Relaxed structures from a DFT study of SiMe3(OH) adsorbed on fluorinated α-Al2O3(0001), with 15.3 bridging F per nm²

They can include metastable forms and reference structures, such as a clean host or a free molecule. Learned potentials proposed many of the starting structures, and made any amorphous part.

A slab (Al42C3F42H10O43Si), relaxed in r2SCAN+rVV10 with the first 28 atoms held:
141
Lattice="12.5758 0 0 -6.2879 10.891 0 0 0 27" pbc="T T F"
F 10.91 0.639 5
F 1.387 1.123 5.001
F 3.873 1.349 5.001
F 6.419 2.195 5.001
F 9.472 2.679 5
F -0.618 2.905 5
F 1.928 3.751 5
F 4.981 4.235 5
F 7.466 4.461 5
F -2.563 5.307 5
F 0.489 5.791 5
F 2.975 6.017 5
F 5.521 6.863 5
F -4.002 7.347 5
F -1.516 7.573 5
F 1.03 8.419 5.001
F 4.082 8.903 5
F 6.568 9.129 5
F -3.462 9.975 5
F -0.409 10.459 5
F 2.077 10.684 5
Al 5.391 1.038 5.824
Al 0.899 2.593 5.824
Al 8.984 4.149 5.824
Al 4.492 5.705 5.824
Al 0.001 7.261 5.824
Al -4.49 8.817 5.824
Al 3.594 10.373 5.824
Al 2.696 0.519 6.153
Al 10.78 2.075 6.152
Al 6.289 3.632 6.154
Al 1.798 5.186 6.152
Al -2.695 6.742 6.153
Al 5.391 8.297 6.153
Al 0.899 9.854 6.152
O 4.28 0.076 7.066
O 6.778 0.555 7.066
O 9.604 0.924 7.066
O -0.212 1.632 7.065
O 2.287 2.112 7.066
O 5.113 2.479 7.066
O 7.873 3.188 7.066
O 10.371 3.667 7.064
O 0.622 4.035 7.065
O 3.381 4.744 7.065
O 5.88 5.225 7.068
O 8.706 5.592 7.068
O -1.109 6.3 7.065
O 1.389 6.78 7.066
O 4.216 7.148 7.066
O 6.975 7.855 7.068
O -3.103 8.335 7.066
O -0.276 8.704 7.066
O 2.483 9.412 7.066
O 4.981 9.892 7.065
O -4.767 10.259 7.065
Al 0.001 0 7.878
Al 8.084 1.557 7.88
Al 3.594 3.113 7.88
Al -0.898 4.668 7.878
Al 7.187 6.223 7.896
Al 2.697 7.78 7.88
Al -1.796 9.335 7.88
Al 5.39 1.037 8.425
Al 0.9 2.593 8.425
Al 8.982 4.151 8.425
Al 4.495 5.705 8.427
Al 0.003 7.26 8.424
Al -4.492 8.815 8.425
Al 3.593 10.374 8.424
O 8.362 0.113 9.243
O 11.187 0.485 9.24
O 1.112 0.962 9.242
O 3.869 1.666 9.241
O 6.697 2.037 9.24
O 9.197 2.518 9.242
O -0.62 3.224 9.241
O 2.205 3.593 9.242
O 4.703 4.069 9.237
O 7.465 4.781 9.244
O -2.28 5.149 9.235
O 0.218 5.628 9.24
O 2.974 6.337 9.242
O 5.799 6.705 9.246
O 8.297 7.185 9.246
O -1.518 7.892 9.239
O 1.308 8.262 9.242
O 3.806 8.742 9.239
O 6.563 9.453 9.236
O -3.185 9.816 9.242
O -0.685 10.296 9.243
Al 2.695 0.517 10.162
Al 10.779 2.076 10.16
Al 6.287 3.631 10.159
Al 1.801 5.186 10.162
Al -2.693 6.74 10.151
Al 5.39 8.301 10.151
Al 0.899 9.854 10.163
Al -0.001 0.003 10.471
Al 8.084 1.557 10.475
Al 3.594 3.109 10.475
Al -0.893 4.668 10.47
Al 7.187 6.222 10.511
Al 2.697 7.779 10.476
Al -1.797 9.333 10.475
F 7.057 0.4 11.312
F 9.599 1.248 11.312
F -0.487 1.47 11.31
F 2.564 1.955 11.311
F 5.108 2.79 11.306
F 7.597 3.024 11.308
F -1.924 3.517 11.309
F 0.618 4.354 11.311
F 3.109 4.578 11.31
F 6.139 5.059 11.298
F 8.725 5.891 11.293
F -1.375 6.138 11.304
F 1.67 6.624 11.312
F 4.214 7.472 11.31
F 6.707 7.722 11.294
F -2.824 8.176 11.31
F -0.282 9.021 11.312
F 2.21 9.247 11.311
F 5.257 9.741 11.307
F -4.777 10.577 11.311
F -2.286 10.799 11.313
H 9.079 4.039 13.306
H -2.246 6.824 13.646
O 7.185 6.4 13.699
H 6.914 7.317 13.761
H 7.738 3.523 14.331
C 8.661 4.108 14.311
C -2.695 6.913 14.637
Si 8.336 5.876 14.78
H -2.907 7.972 14.811
H 9.368 3.644 15.002
H -1.946 6.606 15.372
C 7.666 5.994 16.518
H 6.746 5.416 16.622
H 7.443 7.029 16.793
H 8.386 5.613 17.246

A slab (Al42C3F42H10O43Si), relaxed in r2SCAN+rVV10 with the first 28 atoms held:
141
Lattice="12.5758 0 0 -6.2879 10.891 0 0 0 27" pbc="T T F"
F 10.91 0.639 5
F 1.387 1.123 5.001
F 3.873 1.349 5.001
F 6.419 2.195 5.001
F 9.472 2.679 5
F -0.618 2.905 5
F 1.928 3.751 5
F 4.981 4.235 5
F 7.466 4.461 5
F -2.563 5.307 5
F 0.489 5.791 5
F 2.975 6.017 5
F 5.521 6.863 5
F -4.002 7.347 5
F -1.516 7.573 5
F 1.03 8.419 5.001
F 4.082 8.903 5
F 6.568 9.129 5
F -3.462 9.975 5
F -0.409 10.459 5
F 2.077 10.684 5
Al 5.391 1.038 5.824
Al 0.899 2.593 5.824
Al 8.984 4.149 5.824
Al 4.492 5.705 5.824
Al 0.001 7.261 5.824
Al -4.49 8.817 5.824
Al 3.594 10.373 5.824
Al 2.696 0.518 6.153
Al 10.78 2.074 6.152
Al 6.289 3.631 6.152
Al 1.797 5.187 6.152
Al -2.694 6.742 6.152
Al 5.391 8.298 6.152
Al 0.899 9.854 6.153
O 4.28 0.076 7.066
O 6.778 0.556 7.066
O 9.605 0.924 7.066
O -0.211 1.632 7.066
O 2.287 2.112 7.066
O 5.114 2.48 7.066
O 7.873 3.188 7.066
O 10.371 3.667 7.065
O 0.622 4.036 7.066
O 3.381 4.743 7.065
O 5.88 5.223 7.066
O 8.706 5.591 7.066
O -1.11 6.3 7.065
O 1.389 6.78 7.066
O 4.215 7.147 7.065
O 6.975 7.856 7.065
O -3.103 8.336 7.065
O -0.277 8.704 7.066
O 2.483 9.412 7.066
O 4.981 9.891 7.066
O -4.767 10.259 7.066
Al 0.001 -0.001 7.882
Al 8.086 1.556 7.882
Al 3.595 3.112 7.878
Al -0.898 4.668 7.879
Al 7.187 6.224 7.882
Al 2.696 7.78 7.882
Al -1.796 9.335 7.882
Al 5.391 1.036 8.426
Al 0.898 2.592 8.425
Al 8.983 4.149 8.426
Al 4.494 5.705 8.424
Al 0 7.263 8.424
Al -4.491 8.816 8.425
Al 3.594 10.373 8.426
O 8.361 0.113 9.242
O 11.188 0.483 9.242
O 1.112 0.961 9.242
O 3.87 1.668 9.241
O 6.696 2.039 9.242
O 9.197 2.517 9.242
O -0.621 3.224 9.241
O 2.206 3.595 9.242
O 4.705 4.073 9.242
O 7.463 4.78 9.243
O -2.286 5.15 9.241
O 0.212 5.628 9.237
O 2.973 6.335 9.239
O 5.8 6.705 9.239
O 8.299 7.184 9.241
O -1.519 7.892 9.242
O 1.308 8.261 9.242
O 3.807 8.74 9.242
O 6.565 9.448 9.24
O -3.184 9.817 9.242
O -0.684 10.296 9.242
Al 1.794 5.189 10.147
Al 2.694 0.516 10.163
Al 10.78 2.074 10.164
Al 6.289 3.631 10.163
Al -2.694 6.742 10.163
Al 5.392 8.297 10.162
Al 0.899 9.854 10.165
Al 8.085 1.556 10.478
Al 3.595 3.107 10.471
Al -0.899 4.666 10.474
Al 7.187 6.224 10.478
Al 2.696 7.782 10.481
Al -1.796 9.335 10.478
Al -6.288 10.89 10.478
F 7.055 0.402 11.311
F 9.6 1.243 11.311
F -0.484 1.469 11.311
F 2.564 1.959 11.309
F 5.106 2.801 11.313
F 7.598 3.025 11.311
F -1.925 3.513 11.311
F 0.621 4.355 11.305
F 3.113 4.583 11.311
F 6.153 5.071 11.31
F 8.702 5.908 11.309
F -1.381 6.135 11.308
F 1.665 6.619 11.302
F 4.214 7.454 11.301
F 6.703 7.693 11.308
F -2.825 8.179 11.31
F -0.281 9.021 11.311
F 2.21 9.25 11.311
F 5.257 9.734 11.308
F -4.773 10.577 11.31
F -2.282 10.805 11.31
H 3.594 5.765 13.081
H 1.757 3.45 13.528
H 0.25 6.101 13.462
O 3.418 6.176 13.928
C 2.119 3.664 14.536
C 0.575 6.301 14.484
H 0.633 7.386 14.605
H 3.094 3.184 14.655
Si 2.222 5.503 14.859
H 1.429 3.183 15.234
H -0.202 5.933 15.159
C 2.707 5.855 16.619
H 2.831 6.928 16.777
H 3.653 5.373 16.87
H 1.95 5.5 17.322

A slab (Al42C3F42H10O43Si), relaxed in r2SCAN+rVV10 with the first 28 atoms held:
141
Lattice="12.5758 0 0 -6.2879 10.891 0 0 0 27" pbc="T T F"
F 10.91 0.639 5
F 1.387 1.123 5.001
F 3.873 1.349 5.001
F 6.419 2.195 5.001
F 9.472 2.679 5
F -0.618 2.905 5
F 1.928 3.751 5
F 4.981 4.235 5
F 7.466 4.461 5
F -2.563 5.307 5
F 0.489 5.791 5
F 2.975 6.017 5
F 5.521 6.863 5
F -4.002 7.347 5
F -1.516 7.573 5
F 1.03 8.419 5.001
F 4.082 8.903 5
F 6.568 9.129 5
F -3.462 9.975 5
F -0.409 10.459 5
F 2.077 10.684 5
Al 5.391 1.038 5.824
Al 0.899 2.593 5.824
Al 8.984 4.149 5.824
Al 4.492 5.705 5.824
Al 0.001 7.261 5.824
Al -4.49 8.817 5.824
Al 3.594 10.373 5.824
Al 2.696 0.52 6.154
Al 10.78 2.075 6.152
Al 6.287 3.63 6.153
Al 1.798 5.186 6.153
Al -2.694 6.742 6.152
Al 5.39 8.298 6.152
Al 0.899 9.854 6.152
O 4.28 0.076 7.066
O 6.778 0.555 7.064
O 9.604 0.924 7.065
O -0.212 1.632 7.065
O 2.287 2.113 7.068
O 5.113 2.48 7.068
O 7.874 3.188 7.065
O 10.372 3.668 7.065
O 0.622 4.036 7.065
O 3.382 4.743 7.068
O 5.88 5.224 7.066
O 8.707 5.592 7.066
O -1.11 6.3 7.066
O 1.388 6.78 7.065
O 4.216 7.148 7.065
O 6.975 7.855 7.065
O -3.103 8.335 7.066
O -0.277 8.704 7.066
O 2.483 9.411 7.066
O 4.981 9.891 7.065
O -4.768 10.258 7.065
Al 0.001 0.001 7.879
Al 8.085 1.556 7.879
Al 3.594 3.112 7.896
Al -0.896 4.668 7.879
Al 7.187 6.223 7.879
Al 2.696 7.779 7.879
Al -1.796 9.336 7.881
Al 5.389 1.039 8.426
Al 0.902 2.592 8.426
Al 8.985 4.149 8.424
Al 4.491 5.703 8.426
Al 0 7.263 8.425
Al -4.491 8.816 8.425
Al 3.594 10.372 8.425
O 8.363 0.112 9.242
O 11.187 0.481 9.241
O 1.109 0.956 9.236
O 3.872 1.67 9.247
O 6.703 2.038 9.236
O 9.2 2.518 9.24
O -0.62 3.225 9.242
O 2.206 3.593 9.245
O 4.705 4.074 9.246
O 7.465 4.781 9.24
O -2.285 5.15 9.243
O 0.214 5.629 9.24
O 2.971 6.341 9.237
O 5.798 6.704 9.243
O 8.299 7.184 9.243
O -1.519 7.892 9.243
O 1.306 8.264 9.241
O 3.807 8.741 9.242
O 6.563 9.444 9.241
O -3.184 9.816 9.241
O -0.684 10.297 9.242
Al 2.693 0.518 10.159
Al 10.781 2.074 10.159
Al 6.291 3.629 10.151
Al 1.8 5.188 10.153
Al -2.693 6.743 10.162
Al 5.389 8.296 10.162
Al 0.898 9.856 10.162
Al 8.088 1.556 10.473
Al 3.594 3.109 10.513
Al -0.896 4.668 10.473
Al 7.187 6.223 10.474
Al 2.693 7.781 10.474
Al -1.797 9.338 10.477
Al 6.288 10.887 10.473
F 7.058 0.404 11.31
F 9.601 1.244 11.31
F -0.486 1.466 11.306
F 2.535 1.949 11.291
F 5.133 2.786 11.294
F 7.607 3.028 11.305
F -1.92 3.512 11.313
F 0.619 4.358 11.311
F 3.112 4.606 11.296
F 6.162 5.065 11.314
F 8.701 5.911 11.312
F -1.383 6.134 11.312
F 1.66 6.628 11.305
F 4.207 7.465 11.311
F 6.698 7.688 11.313
F -2.823 8.18 11.312
F -0.282 9.025 11.312
F 2.209 9.248 11.311
F 5.259 9.734 11.311
F -4.775 10.57 11.307
F -2.286 10.804 11.31
H 0.711 2.557 13.268
O 3.71 3.048 13.665
H 1.626 5.425 13.706
H 4.557 3.474 13.811
H 1.415 1.223 14.181
C 1.094 2.265 14.246
C 2.011 5.16 14.693
Si 2.501 3.361 14.764
H 2.86 5.816 14.904
H 0.269 2.322 14.96
H 1.233 5.387 15.426
H 3.395 1.889 16.547
C 3.093 2.937 16.483
H 3.95 3.55 16.775
H 2.307 3.104 17.224

A slab (Al42C3F42H10O43Si), relaxed in r2SCAN+rVV10 with the first 28 atoms held:
141
Lattice="12.5758 0 0 -6.2879 10.891 0 0 0 27" pbc="T T F"
F 10.91 0.639 5
F 1.387 1.123 5.001
F 3.873 1.349 5.001
F 6.419 2.195 5.001
F 9.472 2.679 5
F -0.618 2.905 5
F 1.928 3.751 5
F 4.981 4.235 5
F 7.466 4.461 5
F -2.563 5.307 5
F 0.489 5.791 5
F 2.975 6.017 5
F 5.521 6.863 5
F -4.002 7.347 5
F -1.516 7.573 5
F 1.03 8.419 5.001
F 4.082 8.903 5
F 6.568 9.129 5
F -3.462 9.975 5
F -0.409 10.459 5
F 2.077 10.684 5
Al 5.391 1.038 5.824
Al 0.899 2.593 5.824
Al 8.984 4.149 5.824
Al 4.492 5.705 5.824
Al 0.001 7.261 5.824
Al -4.49 8.817 5.824
Al 3.594 10.373 5.824
Al 2.696 0.52 6.153
Al 10.78 2.075 6.152
Al 6.287 3.63 6.153
Al 1.798 5.186 6.153
Al -2.694 6.742 6.152
Al 5.39 8.298 6.152
Al 0.899 9.854 6.152
O 4.28 0.076 7.066
O 6.778 0.555 7.065
O 9.605 0.924 7.065
O -0.213 1.632 7.065
O 2.287 2.113 7.069
O 5.113 2.48 7.068
O 7.874 3.188 7.065
O 10.372 3.668 7.066
O 0.622 4.036 7.066
O 3.382 4.743 7.068
O 5.88 5.223 7.066
O 8.707 5.592 7.066
O -1.11 6.3 7.066
O 1.388 6.78 7.065
O 4.216 7.148 7.065
O 6.975 7.855 7.066
O -3.103 8.335 7.066
O -0.277 8.704 7.066
O 2.483 9.412 7.066
O 4.982 9.891 7.065
O -4.768 10.258 7.066
Al 0.001 0.001 7.879
Al 8.085 1.556 7.879
Al 3.594 3.112 7.896
Al -0.896 4.668 7.881
Al 7.187 6.222 7.879
Al 2.696 7.779 7.88
Al -1.796 9.335 7.879
Al 5.389 1.039 8.426
Al 0.901 2.594 8.427
Al 8.986 4.149 8.425
Al 4.49 5.703 8.426
Al 0.001 7.261 8.425
Al -4.492 8.815 8.424
Al 3.594 10.373 8.425
O 8.362 0.112 9.242
O 11.188 0.482 9.242
O 1.109 0.956 9.236
O 3.872 1.669 9.246
O 6.702 2.037 9.236
O 9.2 2.517 9.241
O -0.62 3.224 9.242
O 2.206 3.592 9.247
O 4.705 4.073 9.245
O 7.464 4.781 9.24
O -2.285 5.15 9.243
O 0.214 5.63 9.241
O 2.97 6.341 9.237
O 5.798 6.705 9.242
O 8.299 7.184 9.243
O -1.519 7.892 9.243
O 1.305 8.265 9.242
O 3.807 8.742 9.242
O 6.564 9.445 9.241
O -3.184 9.816 9.24
O -0.685 10.298 9.243
Al 2.693 0.517 10.15
Al 10.782 2.075 10.162
Al 6.289 3.628 10.151
Al 1.798 5.188 10.161
Al -2.694 6.741 10.163
Al 5.389 8.297 10.161
Al 0.899 9.856 10.162
Al 8.088 1.557 10.473
Al 3.591 3.112 10.513
Al -0.895 4.667 10.477
Al 7.187 6.222 10.474
Al 2.693 7.781 10.474
Al -1.796 9.336 10.474
Al 6.288 10.889 10.473
F 7.057 0.405 11.312
F 9.601 1.243 11.311
F -0.483 1.466 11.31
F 2.54 1.941 11.293
F 5.129 2.782 11.295
F 7.607 3.029 11.303
F -1.923 3.512 11.312
F 0.62 4.357 11.311
F 3.116 4.608 11.294
F 6.16 5.065 11.311
F 8.7 5.91 11.312
F -1.384 6.136 11.312
F 1.662 6.63 11.309
F 4.208 7.467 11.309
F 6.698 7.687 11.314
F -2.824 8.181 11.312
F -0.283 9.027 11.314
F 2.209 9.25 11.311
F 5.26 9.734 11.311
F -4.773 10.569 11.305
F -2.287 10.802 11.314
H 4.552 5.829 13.313
H 6.598 3.584 13.643
O 3.488 2.999 13.667
H 3.426 2.049 13.78
C 4.162 5.626 14.312
H 3.101 5.888 14.314
C 6.199 3.35 14.631
H 6.334 2.278 14.798
Si 4.405 3.842 14.769
H 4.675 6.288 15.013
H 6.81 3.874 15.371
C 3.789 3.488 16.495
H 2.734 3.751 16.598
H 3.894 2.429 16.748
H 4.351 4.056 17.24
